Relaxed point defects in CdGa4P4S (R3m)

Each is one defect in a periodic cell, named by the atoms that it adds and removes. Nearby atoms may have rearranged, and its site needn't be the most stable one. Unless it was free, the lattice is the bulk crystal's, which may come from another functional.

One S vacancy (Cd7Ga28P28S6, charge +2), relaxed in r2SCAN:
69
Lattice="-7.77 -6.729 0 1.9425 -10.0935 0 0 -2.243 16.1515" pbc="T T T"
Cd -1.891 -10.066 0.025
Cd -1.985 -3.345 0.023
Cd -0.009 -0.064 0.022
Cd -3.649 -13.605 0.155
Cd -5.813 -9.818 0.161
Cd -0.251 -6.854 0.158
P -5.834 -16.831 2.51
P -1.938 -10.082 2.512
P -3.897 -6.726 2.489
P -1.957 -3.36 2.51
P -3.901 -13.452 2.575
P -5.832 -10.105 2.581
P -0.002 -6.724 2.577
Ga -5.827 -14.61 3.295
Ga -3.856 -11.205 3.298
Ga 0.002 -11.219 3.286
Ga -1.963 -7.854 3.3
Ga -5.823 -7.838 3.298
Ga -3.872 -4.501 3.295
Ga -0.023 -4.476 3.299
P -0.005 -11.213 5.647
P -5.837 -14.583 5.655
P -3.884 -11.207 5.656
P -5.833 -7.845 5.656
P -1.956 -7.845 5.659
P -3.89 -4.487 5.655
P -0.011 -4.48 5.657
Ga -3.883 -15.702 6.407
Ga -5.825 -12.337 6.39
Ga -1.935 -12.339 6.401
Ga -3.886 -8.972 6.413
Ga -0.005 -8.977 6.399
Ga -1.944 -5.607 6.41
Ga 0 -2.242 6.403
P -3.881 -15.703 8.779
P -5.83 -12.332 8.769
P -1.932 -12.333 8.776
P -3.885 -8.969 8.783
P -0.007 -8.976 8.773
P -1.954 -5.6 8.782
P -0.003 -2.255 8.777
Ga -5.822 -16.837 9.487
Ga -3.871 -13.456 9.489
Ga -5.817 -10.095 9.525
Ga -1.94 -10.098 9.528
Ga -3.877 -6.736 9.536
Ga -0.003 -6.73 9.488
Ga -1.936 -3.368 9.548
P -5.832 -16.857 11.899
P -3.855 -13.441 11.901
P -5.833 -10.077 11.909
P -1.953 -10.106 11.911
P -3.87 -6.736 11.918
P -0.029 -6.71 11.901
P -1.942 -3.365 11.935
Ga -5.821 -14.584 12.205
Ga -3.903 -11.201 12.649
Ga -1.923 -14.608 12.656
Ga -0.021 -11.22 12.658
Ga -1.937 -7.887 12.652
Ga -5.796 -7.842 12.654
Ga 0.023 -4.469 12.653
S -2.005 -14.545 14.96
S -3.886 -11.267 14.954
S 0.062 -11.166 14.96
S -5.88 -7.824 14.958
S -1.916 -7.836 14.956
S 0.01 -4.57 14.958
Cd -3.901 -8.981 16.128

One S vacancy (Cd7Ga28P28S6, charge -2), loosely relaxed in r2SCAN:
69
Lattice="-7.77 -6.729 0 1.9425 -10.0935 0 0 -2.243 16.1515" pbc="T T T"
P -3.933 -13.426 2.299
P -5.838 -16.798 2.488
P -5.861 -10.061 2.52
P -1.974 -10.075 2.487
P -3.918 -6.716 2.491
P -0.054 -6.735 2.524
P -1.96 -3.353 2.484
Ga -5.82 -14.533 3.222
Ga -3.922 -11.241 3.223
Ga -0.007 -11.197 3.229
Ga -3.945 -4.443 3.19
Ga -5.842 -7.846 3.272
Ga -1.97 -7.843 3.279
Ga -0.004 -4.498 3.275
P -5.818 -14.572 5.625
P -3.881 -11.222 5.63
P 0.006 -11.202 5.618
P -3.889 -4.479 5.609
P -5.83 -7.843 5.653
P -1.959 -7.849 5.663
P -0.01 -4.485 5.651
Ga -3.87 -15.695 6.412
Ga -5.821 -12.341 6.414
Ga -1.918 -12.336 6.393
Ga -3.883 -8.987 6.422
Ga 0.012 -8.964 6.407
Ga -1.939 -5.607 6.431
Ga 0.006 -2.251 6.406
P -3.855 -15.71 8.778
P -5.798 -12.349 8.792
P -1.899 -12.344 8.763
P -3.87 -8.987 8.802
P 0.019 -8.994 8.789
P -1.912 -5.633 8.823
P 0.021 -2.267 8.773
Ga -5.791 -16.855 9.549
Ga -3.829 -13.466 9.546
Ga -5.802 -10.115 9.578
Ga -1.916 -10.119 9.578
Ga 0.064 -6.77 9.634
Ga -3.858 -6.743 9.587
Ga -1.907 -3.383 9.576
P -5.785 -16.843 11.878
P -3.842 -13.486 11.875
P -5.799 -10.128 11.952
P -1.916 -10.123 11.959
P 0.121 -6.814 12.018
P -3.844 -6.744 11.962
P -1.885 -3.378 11.959
Ga -1.911 -14.561 12.675
Ga -3.852 -11.288 12.692
Ga 0.082 -11.21 12.696
Ga -5.818 -7.878 12.677
Ga -1.876 -7.866 12.705
Ga 0.042 -4.563 12.703
Ga -5.596 -14.71 13.052
S -2.077 -14.51 14.98
S -4.082 -11.347 15.003
S 0.06 -11.013 15.009
S -1.935 -7.936 15.016
S -5.856 -7.707 14.98
S -0.02 -4.535 15.011
Cd -4.543 -15.3 15.669
Cd -6.027 -12.839 16.142
Cd -1.925 -12.199 16.109
Cd -7.754 -8.979 16.12
Cd -3.984 -9.038 16.119
Cd 0.333 -8.584 16.145
Cd -2.088 -5.628 16.113

One S vacancy (Cd7Ga28P28S6, charge -1, atomic moments summing to 0.6 μB), loosely relaxed in r2SCAN:
69
Lattice="-7.77 -6.729 0 1.9425 -10.0935 0 0 -2.243 16.1515" pbc="T T T"
P -3.9 -13.446 2.407
P -5.844 -10.093 2.449
P -5.839 -16.812 2.497
P -1.958 -10.087 2.493
P -3.902 -6.726 2.489
P -0.013 -6.732 2.455
P -1.946 -3.368 2.489
Ga -5.82 -14.552 3.242
Ga -3.908 -11.229 3.239
Ga -0.003 -11.219 3.244
Ga -5.836 -7.866 3.238
Ga -1.941 -7.845 3.243
Ga -3.902 -4.474 3.226
Ga 0.017 -4.505 3.252
P -5.829 -14.578 5.633
P -3.889 -11.216 5.632
P -0.004 -11.21 5.632
P -5.832 -7.854 5.63
P -1.947 -7.843 5.635
P -3.895 -4.483 5.625
P -0.006 -4.48 5.637
Ga -3.88 -15.706 6.404
Ga -5.825 -12.339 6.408
Ga -1.937 -12.34 6.405
Ga -3.88 -8.977 6.404
Ga 0.003 -8.971 6.408
Ga -1.941 -5.604 6.408
Ga 0.003 -2.246 6.41
P -3.876 -15.704 8.784
P -5.823 -12.334 8.788
P -1.934 -12.343 8.786
P -3.877 -8.972 8.791
P 0 -8.976 8.789
P -1.941 -5.607 8.796
P 0.001 -2.244 8.792
Ga -5.814 -16.822 9.566
Ga -3.876 -13.467 9.564
Ga -5.816 -10.096 9.566
Ga -1.931 -10.108 9.571
Ga -3.872 -6.733 9.577
Ga 0.02 -6.74 9.575
Ga -1.93 -3.37 9.577
P -5.817 -16.809 11.932
P -3.886 -13.463 11.929
P -5.822 -10.1 11.947
P 0.024 -6.753 11.95
P -1.934 -10.103 11.953
P -3.877 -6.729 11.959
P -1.928 -3.367 11.967
Ga -1.945 -14.565 12.697
Ga -3.87 -11.241 12.699
Ga 0.043 -11.21 12.7
Ga -5.833 -7.856 12.692
Ga -1.918 -7.853 12.7
Ga 0.015 -4.525 12.697
Ga -5.785 -14.595 12.927
S -2.074 -14.541 15.004
S -4.025 -11.291 15.008
S 0.085 -11.105 15.011
S -1.844 -7.933 15.01
S -5.847 -7.71 14.997
S 0.04 -4.602 15.006
Cd -4.389 -15.399 15.951
Cd -5.871 -12.866 16.036
Cd -1.918 -12.226 16.13
Cd -7.71 -9.051 16.137
Cd -3.915 -8.978 16.127
Cd 0.427 -8.718 16.052
Cd -2.051 -5.632 16.125

One P vacancy (Cd7Ga28P27S7, charge +3), relaxed in r2SCAN:
69
Lattice="-7.77 -6.729 0 1.9425 -10.0935 0 0 -2.243 16.1515" pbc="T T T"
P -3.845 -13.466 2.47
P -5.859 -10.122 2.477
P -1.98 -10.069 2.481
P -3.835 -6.717 2.485
P -0.018 -6.707 2.482
P -1.959 -3.401 2.478
Ga -3.9 -11.227 3.298
Ga -1.9 -7.853 3.344
Ga -3.887 -4.514 3.336
Ga -0.022 -4.461 3.345
Ga -5.815 -14.08 3.459
Ga -0.447 -11.473 3.467
Ga -5.389 -8.1 3.464
P -5.83 -14.582 5.692
P -3.891 -11.209 5.655
P 0 -11.203 5.692
P -5.85 -7.838 5.691
P -1.955 -7.839 5.677
P -3.88 -4.48 5.669
P -0.005 -4.493 5.675
Ga -3.854 -15.681 6.447
Ga -0.025 -8.952 6.445
Ga -0.002 -2.277 6.445
Ga -5.818 -12.312 6.467
Ga -1.964 -12.346 6.462
Ga -3.87 -8.984 6.458
Ga -1.94 -5.604 6.452
P -3.886 -15.701 8.793
P -5.83 -12.337 8.807
P -1.944 -12.335 8.802
P -3.891 -8.971 8.799
P -0.002 -8.978 8.79
P -1.941 -5.605 8.794
P -0.002 -2.241 8.793
Ga -5.819 -16.828 9.545
Ga -1.94 -10.094 9.543
Ga -3.874 -6.728 9.54
Ga 0.001 -6.742 9.539
Ga -3.879 -13.464 9.551
Ga -5.826 -10.097 9.555
Ga -1.933 -3.368 9.552
P -5.824 -16.827 11.918
P -3.882 -13.459 11.913
P -5.829 -10.095 11.927
P -1.96 -10.081 11.903
P 0.006 -6.757 11.899
P -3.862 -6.716 11.902
P -1.938 -3.361 11.924
Ga -5.809 -14.589 12.634
Ga -1.934 -14.577 12.636
Ga -3.877 -11.226 12.636
Ga -0.021 -11.199 12.606
Ga -5.785 -7.838 12.603
Ga 0.007 -4.53 12.603
Ga -1.932 -7.854 12.651
S -5.82 -14.565 14.945
S -1.951 -14.587 14.946
S -3.865 -11.231 14.948
S -0.102 -11.132 14.944
S -5.695 -7.795 14.939
S -0.01 -4.634 14.941
S -1.941 -7.859 14.96
Cd 0.009 -2.254 15.307
Cd -3.912 -15.66 16.117
Cd -1.952 -12.391 16.125
Cd -5.764 -12.335 16.123
Cd -3.829 -9.037 16.132
Cd 0.029 -8.898 16.129
Cd -2.016 -5.636 16.125

One P vacancy (Cd7Ga28P27S7, charge -3), loosely relaxed in r2SCAN:
69
Lattice="-7.77 -6.729 0 1.9425 -10.0935 0 0 -2.243 16.1515" pbc="T T T"
Cd -2.046 -10.179 0.029
Cd 0.1 -6.706 0.009
P -5.836 -16.787 2.488
P -3.884 -13.423 2.509
P -5.84 -10.073 2.465
P -1.976 -10.071 2.537
P -3.887 -6.704 2.501
P -0.021 -6.701 2.523
P -1.939 -3.329 2.464
Ga -5.831 -7.837 3.25
Ga -3.868 -4.449 3.25
Ga -5.826 -14.545 3.275
Ga -3.909 -11.193 3.303
Ga 0.001 -11.189 3.26
Ga -1.952 -7.821 3.29
Ga 0.003 -4.458 3.275
P -5.837 -14.531 5.647
P -0.003 -11.161 5.635
P -5.837 -7.799 5.628
P -3.872 -4.422 5.618
P -3.9 -11.164 5.674
P -1.964 -7.785 5.651
P -0.002 -4.429 5.651
Ga -3.86 -15.644 6.395
Ga -1.932 -12.283 6.431
Ga -3.891 -8.917 6.436
Ga -0.019 -8.915 6.416
Ga -1.94 -5.54 6.442
Ga 0.002 -2.188 6.443
Ga -5.831 -12.295 6.456
P -3.861 -15.613 8.733
P -5.828 -12.267 8.816
P -1.949 -12.269 8.79
P -3.885 -8.909 8.8
P -0.028 -8.87 8.756
P -1.942 -5.511 8.805
P 0.007 -2.111 8.796
Ga -5.818 -16.646 9.585
Ga -5.839 -10.015 9.599
Ga -1.922 -10.039 9.59
Ga -3.884 -6.661 9.586
Ga -1.919 -3.255 9.591
Ga -3.864 -13.409 9.651
Ga -0.007 -6.653 9.655
Ga -5.818 -16.719 11.976
P -4.046 -13.609 11.967
P 0.033 -13.323 11.965
P -2.036 -10.075 11.961
P -5.851 -10.028 11.968
P 0.194 -6.801 11.97
P -3.816 -6.674 11.957
Ga -1.962 -14.462 12.587
Ga -3.949 -11.343 12.584
Ga -1.836 -7.775 12.593
Ga -0.018 -4.546 12.595
Ga -5.789 -7.725 12.749
Ga -0.024 -11.039 12.781
S -5.832 -14.688 14.843
S -1.956 -14.615 14.941
S -3.935 -11.272 14.942
S -1.9 -7.877 14.95
S 0.024 -4.492 14.947
S -0.102 -11.254 15.105
S -5.736 -7.882 15.078
Cd -3.974 -15.667 16.137
Cd -5.852 -12.534 16.072
Cd -3.79 -9.057 16.144
Cd -7.764 -8.976 16.105
Cd -1.933 -5.624 16.087

One P vacancy (Cd7Ga28P27S7, charge +1), relaxed in r2SCAN:
69
Lattice="-7.77 -6.729 0 1.9425 -10.0935 0 0 -2.243 16.1515" pbc="T T T"
Cd 1.903 -10.08 0.925
P -3.874 -13.485 2.409
P -5.854 -10.134 2.419
P -1.97 -10.103 2.434
P -3.842 -6.681 2.422
P -0.012 -6.727 2.429
P -1.925 -3.384 2.422
Ga -0.148 -11.303 3.248
Ga -3.917 -11.244 3.242
Ga -5.828 -14.386 3.265
Ga -5.608 -7.966 3.274
Ga -1.927 -7.863 3.259
Ga -3.878 -4.473 3.263
Ga -0.006 -4.478 3.275
P -5.831 -14.6 5.604
P -3.896 -11.22 5.606
P 0.017 -11.198 5.592
P -5.849 -7.839 5.604
P -1.952 -7.845 5.625
P -3.882 -4.476 5.622
P -0.007 -4.494 5.629
Ga -3.87 -15.694 6.398
Ga -5.826 -12.339 6.398
Ga -1.94 -12.333 6.391
Ga -3.874 -8.985 6.398
Ga -0.006 -8.966 6.407
Ga -1.945 -5.61 6.42
Ga -0.001 -2.257 6.396
P -3.891 -15.703 8.765
P -5.83 -12.339 8.766
P -1.929 -12.328 8.761
P -3.892 -8.975 8.775
P 0.007 -8.963 8.778
P -1.959 -5.607 8.788
P -0.002 -2.241 8.763
Ga -3.873 -13.458 9.526
Ga -1.922 -10.096 9.549
Ga -5.82 -16.832 9.556
Ga -5.828 -10.099 9.552
Ga -3.897 -6.74 9.564
Ga 0.001 -6.715 9.556
Ga -1.929 -3.365 9.559
P -5.825 -16.831 11.934
P -3.88 -13.455 11.895
P -5.83 -10.094 11.93
P -1.92 -10.097 11.932
P -3.905 -6.746 11.945
P 0.004 -6.704 11.934
P -1.932 -3.357 11.938
Ga -5.819 -14.583 12.64
Ga -1.931 -14.587 12.643
Ga -3.87 -11.217 12.648
Ga -1.929 -7.851 12.644
Ga 0.031 -11.228 12.749
Ga 0.012 -4.466 12.747
Ga -5.841 -7.874 12.752
S -5.834 -14.557 14.937
S -1.954 -14.605 14.94
S -3.855 -11.206 14.948
S -1.929 -7.85 14.944
S 0.169 -11.329 15.068
S -6.02 -7.969 15.065
S 0.005 -4.271 15.059
Cd -3.898 -15.767 16.031
Cd -5.863 -12.299 16.039
Cd -3.928 -8.921 16.048
Cd -1.876 -5.584 16.044
Cd -1.9 -12.335 16.061
Cd 0.007 -9.04 16.053

One P vacancy (Cd7Ga28P27S7, charge -1), loosely relaxed in r2SCAN:
69
Lattice="-7.77 -6.729 0 1.9425 -10.0935 0 0 -2.243 16.1515" pbc="T T T"
Cd -5.882 -10.08 0.01
Cd -1.999 -10.083 0.013
Cd -0.076 -6.713 0.057
P -3.889 -6.723 2.444
P -5.819 -16.824 2.468
P -3.888 -13.474 2.47
P -5.822 -10.099 2.508
P -1.939 -10.094 2.517
P -0.007 -6.729 2.544
P -1.936 -3.362 2.5
Ga -5.807 -7.851 3.25
Ga -5.819 -14.601 3.274
Ga -3.87 -11.237 3.264
Ga 0.02 -11.217 3.274
Ga -1.935 -7.858 3.291
Ga -3.875 -4.494 3.255
Ga 0.014 -4.485 3.281
P -3.86 -11.238 5.644
P -5.79 -7.864 5.623
P -3.852 -4.504 5.635
P 0.037 -4.489 5.646
P -5.799 -14.606 5.651
P 0.025 -11.227 5.663
P -1.896 -7.875 5.696
Ga -3.844 -15.727 6.402
Ga -5.792 -12.369 6.413
Ga -1.912 -12.366 6.436
Ga -3.846 -8.995 6.429
Ga -1.892 -5.615 6.421
Ga 0.045 -2.249 6.411
Ga 0.082 -9.019 6.524
P -3.793 -15.731 8.76
P -5.786 -12.408 8.774
P -1.914 -12.371 8.815
P -3.822 -8.998 8.794
P -1.849 -5.606 8.784
P 0.078 -2.294 8.769
P 0.175 -9.086 8.958
Ga -5.767 -10.184 9.525
Ga -3.775 -6.72 9.516
Ga -3.853 -13.523 9.589
Ga -1.873 -10.126 9.599
Ga 0.054 -6.796 9.594
Ga -1.87 -3.353 9.594
Ga -5.493 -17.006 9.839
P -5.854 -10.083 11.873
P -3.909 -6.602 11.863
P -4.089 -13.629 11.959
P 0.048 -13.192 11.962
P -2.036 -10.112 11.959
P -0.101 -6.711 11.951
Ga -6.07 -7.667 12.106
Ga -1.948 -14.438 12.642
Ga -2.079 -7.832 12.642
Ga -6.19 -14.974 12.738
Ga -3.998 -11.321 12.671
Ga 0.16 -10.705 12.734
Ga -0.043 -4.421 12.655
S -5.959 -7.767 14.62
S -5.907 -14.575 15.019
S -1.985 -14.551 14.963
S -3.947 -11.199 14.976
S -0.054 -11.172 15.017
S -2.014 -7.824 14.966
S -0.026 -4.436 14.972
Cd -4.056 -8.879 16.032
Cd -5.787 -18.965 16.09
Cd -3.939 -15.78 16.085
Cd -1.965 -5.57 16.139

One P vacancy (Cd7Ga28P27S7, charge -2, atomic moments summing to 0.6 μB), loosely relaxed in r2SCAN:
69
Lattice="-7.77 -6.729 0 1.9425 -10.0935 0 0 -2.243 16.1515" pbc="T T T"
Cd -0.04 -6.749 0.018
P -5.826 -16.824 2.473
P -3.881 -13.471 2.494
P -5.821 -10.097 2.503
P -1.938 -10.092 2.497
P -3.882 -6.729 2.467
P -0.001 -6.739 2.521
P -1.939 -3.368 2.494
Ga -5.816 -14.599 3.285
Ga -3.867 -11.232 3.268
Ga 0.014 -11.22 3.271
Ga -5.813 -7.851 3.255
Ga -1.932 -7.858 3.288
Ga -3.872 -4.499 3.275
Ga 0.015 -4.496 3.269
P -3.868 -11.231 5.647
P -5.808 -7.861 5.625
P 0.025 -4.499 5.636
P -5.812 -14.602 5.66
P 0.01 -11.228 5.654
P -1.918 -7.872 5.676
P -3.868 -4.509 5.653
Ga -3.864 -15.731 6.445
Ga -5.8 -12.362 6.431
Ga -1.922 -12.364 6.444
Ga -3.866 -8.989 6.432
Ga -1.903 -5.62 6.431
Ga 0.03 -2.259 6.408
Ga 0.047 -9.009 6.504
P -3.874 -15.756 8.798
P -5.802 -12.386 8.791
P -1.932 -12.371 8.814
P -3.861 -8.983 8.788
P -1.883 -5.615 8.79
P 0.04 -2.296 8.752
P 0.1 -9.058 8.892
Ga -3.827 -6.714 9.536
Ga -3.871 -13.532 9.591
Ga -5.801 -10.149 9.552
Ga -1.916 -10.11 9.579
Ga 0.036 -6.793 9.597
Ga -1.886 -3.366 9.588
Ga -5.667 -17.01 9.889
P -2.03 -10.103 11.934
P -5.859 -9.993 11.903
P -3.877 -6.618 11.88
P -4.054 -13.602 11.96
P 0.067 -13.225 11.95
P 0.003 -6.766 11.96
Ga -6.135 -7.493 12.242
Ga -1.921 -14.451 12.611
Ga -4.004 -11.275 12.645
Ga 0.217 -10.716 12.576
Ga -2.017 -7.828 12.616
Ga -0.002 -4.45 12.623
Ga -6.033 -15.112 12.74
S -5.886 -7.8 14.774
S -1.968 -14.551 14.949
S -0.02 -11.18 14.927
S -5.869 -14.574 15.04
S -3.921 -11.202 14.968
S -1.976 -7.837 14.956
S -0.023 -4.443 14.959
Cd -5.806 -18.971 16.093
Cd -3.912 -15.765 16.116
Cd -5.869 -12.311 16.144
Cd -1.948 -12.312 16.126
Cd -3.995 -8.901 16.072
Cd -1.962 -5.586 16.121

One Cd vacancy (Cd6Ga28P28S7, charge -2), relaxed in r2SCAN:
69
Lattice="-7.77 -6.729 0 1.9425 -10.0935 0 0 -2.243 16.1515" pbc="T T T"
P -5.832 -16.824 2.319
P -3.899 -13.465 2.49
P -5.837 -10.082 2.486
P -1.934 -10.096 2.488
P -3.905 -6.725 2.486
P 0 -6.75 2.48
P -1.932 -3.355 2.485
Ga -5.821 -14.674 3.224
Ga -3.882 -11.218 3.222
Ga 0.08 -11.177 3.224
Ga -1.949 -7.853 3.234
Ga -5.899 -7.812 3.224
Ga -3.872 -4.482 3.229
Ga 0.008 -4.507 3.231
P -5.834 -14.581 5.629
P -3.89 -11.214 5.621
P 0.001 -11.213 5.63
P -1.947 -7.852 5.634
P -5.831 -7.845 5.629
P -3.889 -4.483 5.627
P -0.001 -4.485 5.631
Ga -3.885 -15.703 6.402
Ga -5.822 -12.345 6.398
Ga -1.935 -12.335 6.394
Ga -3.886 -8.975 6.4
Ga 0.008 -8.978 6.408
Ga -1.939 -5.609 6.4
Ga 0.008 -2.241 6.405
P -3.887 -15.7 8.786
P -5.83 -12.338 8.784
P -1.936 -12.336 8.78
P -3.882 -8.971 8.787
P 0.001 -8.966 8.792
P -1.951 -5.609 8.784
P -0.003 -2.246 8.787
Ga -5.82 -16.828 9.576
Ga -3.874 -13.459 9.562
Ga -5.819 -10.099 9.571
Ga -1.93 -10.099 9.572
Ga -3.885 -6.734 9.58
Ga 0.002 -6.725 9.577
Ga -1.936 -3.371 9.581
P -5.826 -16.831 11.939
P -3.889 -13.457 11.934
P -5.828 -10.094 11.933
P -1.939 -10.096 11.944
P 0.002 -6.719 11.949
P -1.942 -3.361 11.945
P -3.888 -6.735 11.953
Ga -5.825 -14.595 12.699
Ga -1.932 -14.583 12.699
Ga -3.882 -11.214 12.705
Ga -1.93 -7.854 12.705
Ga 0.005 -11.217 12.768
Ga -5.818 -7.859 12.769
Ga 0.009 -4.486 12.767
S -1.984 -14.619 14.985
S -5.844 -14.532 14.985
S 0.201 -11.34 15
S -3.835 -11.216 14.992
S -6.039 -7.976 15.001
S -1.942 -7.843 14.995
S -0.002 -4.247 14.999
Cd -3.936 -15.841 16.117
Cd -1.81 -12.315 16.117
Cd -5.917 -12.232 16.113
Cd 0.01 -9.111 16.105
Cd -4.006 -8.905 16.113
Cd -1.834 -5.527 16.11

One Cd vacancy (Cd6Ga28P28S7, charge -1, atomic moments summing to 0.6 μB), loosely relaxed in r2SCAN:
69
Lattice="-7.77 -6.729 0 1.9425 -10.0935 0 0 -2.243 16.1515" pbc="T T T"
P -5.827 -16.83 2.306
P -3.898 -13.473 2.471
P -5.83 -10.085 2.471
P -1.934 -10.104 2.474
P -3.894 -6.725 2.472
P -0.002 -6.75 2.468
P -1.929 -3.36 2.469
Ga -5.841 -14.665 3.24
Ga -3.894 -11.213 3.241
Ga 0.063 -11.169 3.241
Ga -5.901 -7.8 3.237
Ga -1.958 -7.85 3.249
Ga -3.887 -4.474 3.248
Ga 0.001 -4.493 3.247
P -5.829 -14.589 5.628
P -3.886 -11.216 5.627
P 0.005 -11.209 5.63
P -1.943 -7.851 5.635
P -5.832 -7.847 5.626
P -3.885 -4.485 5.634
P 0 -4.487 5.635
Ga -3.885 -15.703 6.418
Ga -5.826 -12.347 6.404
Ga -1.935 -12.332 6.405
Ga -3.888 -8.97 6.405
Ga 0.005 -8.973 6.423
Ga -1.941 -5.608 6.418
Ga 0.003 -2.238 6.418
P -3.883 -15.701 8.792
P -5.829 -12.336 8.78
P -1.938 -12.335 8.781
P -3.881 -8.975 8.784
P 0.001 -8.969 8.797
P -1.948 -5.609 8.794
P -0.001 -2.248 8.791
Ga -5.821 -16.828 9.579
Ga -3.878 -13.458 9.564
Ga -5.818 -10.098 9.574
Ga -1.933 -10.098 9.577
Ga -3.885 -6.739 9.582
Ga 0.004 -6.725 9.58
Ga -1.939 -3.368 9.582
P -5.826 -16.83 11.939
P -3.888 -13.458 11.932
P -5.829 -10.094 11.934
P -1.936 -10.095 11.946
P 0 -6.717 11.948
P -1.944 -3.363 11.942
P -3.89 -6.737 11.952
Ga -5.828 -14.591 12.695
Ga -1.936 -14.584 12.697
Ga -3.883 -11.212 12.699
Ga -1.933 -7.852 12.703
Ga 0.004 -11.218 12.762
Ga -5.823 -7.861 12.766
Ga 0.006 -4.481 12.763
S -1.979 -14.624 14.985
S -5.844 -14.536 14.983
S 0.214 -11.35 14.995
S -3.827 -11.216 14.987
S -6.045 -7.987 15.001
S -1.935 -7.844 14.996
S 0.008 -4.233 14.999
Cd -3.934 -15.842 16.099
Cd -1.803 -12.322 16.1
Cd -5.905 -12.234 16.093
Cd 0.014 -9.121 16.09
Cd -3.997 -8.907 16.095
Cd -1.824 -5.529 16.093

One Ga vacancy (Cd7Ga27P28S7, charge -3), relaxed in r2SCAN:
69
Lattice="-7.77 -6.729 0 1.9425 -10.0935 0 0 -2.243 16.1515" pbc="T T T"
P -5.833 -16.81 2.474
P -3.887 -13.457 2.487
P -5.834 -10.081 2.487
P -1.955 -10.092 2.478
P -3.893 -6.727 2.481
P -0.013 -6.728 2.486
P -1.947 -3.361 2.478
Ga -5.827 -14.573 3.273
Ga -3.891 -11.22 3.271
Ga 0.004 -11.212 3.255
Ga -1.94 -7.853 3.266
Ga -5.828 -7.849 3.266
Ga -3.884 -4.487 3.265
Ga 0.007 -4.489 3.266
P -0.001 -11.204 5.634
P -5.834 -7.84 5.647
P -1.947 -7.848 5.646
P -3.897 -4.479 5.643
P -0.007 -4.489 5.642
P -5.834 -14.574 5.652
P -3.894 -11.212 5.65
Ga -1.934 -12.332 6.436
Ga -3.883 -8.972 6.439
Ga -1.946 -5.604 6.437
Ga 0.002 -2.247 6.432
Ga -3.885 -15.697 6.461
Ga -5.828 -12.338 6.461
Ga 0.005 -8.97 6.457
P -3.902 -15.691 8.814
P -5.831 -12.352 8.814
P -1.939 -12.329 8.787
P -3.891 -8.97 8.799
P 0.008 -8.961 8.81
P -1.95 -5.606 8.788
P 0.003 -2.24 8.783
Ga -5.828 -10.112 9.585
Ga -1.923 -10.09 9.585
Ga -3.892 -6.72 9.586
Ga -1.932 -3.364 9.579
Ga -5.824 -16.842 9.673
Ga -3.861 -13.448 9.674
Ga -0.011 -6.723 9.672
P -5.805 -10.122 11.943
P -1.929 -10.056 11.942
P -3.93 -6.722 11.943
P -1.938 -3.362 11.938
P -5.834 -16.654 11.984
P -4.021 -13.536 11.986
P 0.132 -6.807 11.986
Ga -2.01 -14.519 12.588
Ga -3.829 -11.313 12.587
Ga 0.096 -11.18 12.585
Ga -5.934 -7.842 12.585
Ga -1.884 -7.764 12.585
Ga -0.001 -4.58 12.587
S -5.826 -14.58 14.877
S -1.941 -14.591 14.944
S -3.904 -11.21 14.941
S -0.019 -11.203 14.941
S -1.936 -7.86 14.938
S -5.82 -7.832 14.939
S 0.016 -4.476 14.942
Cd -5.827 -19.048 16.087
Cd -3.984 -15.635 16.101
Cd -5.83 -12.459 16.101
Cd -1.959 -12.34 16.093
Cd -3.886 -8.97 16.098
Cd 0.105 -8.914 16.099
Cd -1.928 -5.614 16.093

One Ga vacancy (Cd7Ga27P28S7, charge -2, atomic moments summing to 0.6 μB), relaxed in r2SCAN:
69
Lattice="-7.77 -6.729 0 1.9425 -10.0935 0 0 -2.243 16.1515" pbc="T T T"
P -5.837 -16.811 2.48
P -3.888 -13.455 2.49
P -5.835 -10.086 2.483
P -1.957 -10.09 2.485
P -3.891 -6.727 2.486
P -0.011 -6.721 2.488
P -1.945 -3.36 2.484
Ga -5.828 -14.571 3.268
Ga -3.892 -11.219 3.271
Ga 0 -11.213 3.256
Ga -5.83 -7.851 3.254
Ga -1.938 -7.851 3.263
Ga -3.882 -4.485 3.256
Ga 0.008 -4.485 3.271
P -5.838 -14.572 5.649
P -0.004 -11.203 5.637
P -5.835 -7.843 5.636
P -1.95 -7.84 5.645
P -3.896 -4.475 5.633
P -0.01 -4.482 5.647
P -3.897 -11.21 5.65
Ga -3.883 -15.698 6.424
Ga -5.832 -12.336 6.448
Ga -1.939 -12.332 6.424
Ga -3.884 -8.97 6.428
Ga -0.001 -8.968 6.441
Ga -1.949 -5.598 6.43
Ga 0.001 -2.239 6.425
P -3.9 -15.693 8.783
P -5.841 -12.35 8.808
P -1.949 -12.33 8.787
P -3.89 -8.966 8.796
P -0.005 -8.954 8.802
P -1.955 -5.594 8.788
P 0.001 -2.235 8.789
Ga -5.825 -16.816 9.611
Ga -3.879 -13.463 9.625
Ga -5.826 -10.108 9.575
Ga -1.932 -10.096 9.578
Ga -3.891 -6.717 9.574
Ga -1.939 -3.354 9.575
Ga -0.025 -6.718 9.661
P -5.801 -16.712 11.947
P -5.839 -10.115 11.939
P -1.967 -10.08 11.943
P -3.893 -6.715 11.938
P -1.913 -3.32 11.94
P -3.978 -13.563 11.956
P 0.137 -6.83 11.973
Ga -1.972 -14.526 12.626
Ga -3.897 -11.309 12.638
Ga 0.044 -11.136 12.647
Ga -5.865 -7.83 12.638
Ga -1.882 -7.78 12.612
Ga -0.016 -4.594 12.618
S -5.806 -14.595 14.826
S -1.929 -7.868 14.946
S 0.018 -4.489 14.949
S -1.934 -14.588 14.953
S -3.915 -11.223 14.956
S -0.008 -11.187 14.964
S -5.812 -7.832 14.958
Cd -3.988 -15.625 16.116
Cd -5.84 -12.497 16.108
Cd -1.953 -12.338 16.111
Cd -7.763 -8.971 16.104
Cd -3.874 -8.974 16.116
Cd 0.131 -8.884 16.112
Cd -1.928 -5.622 16.111
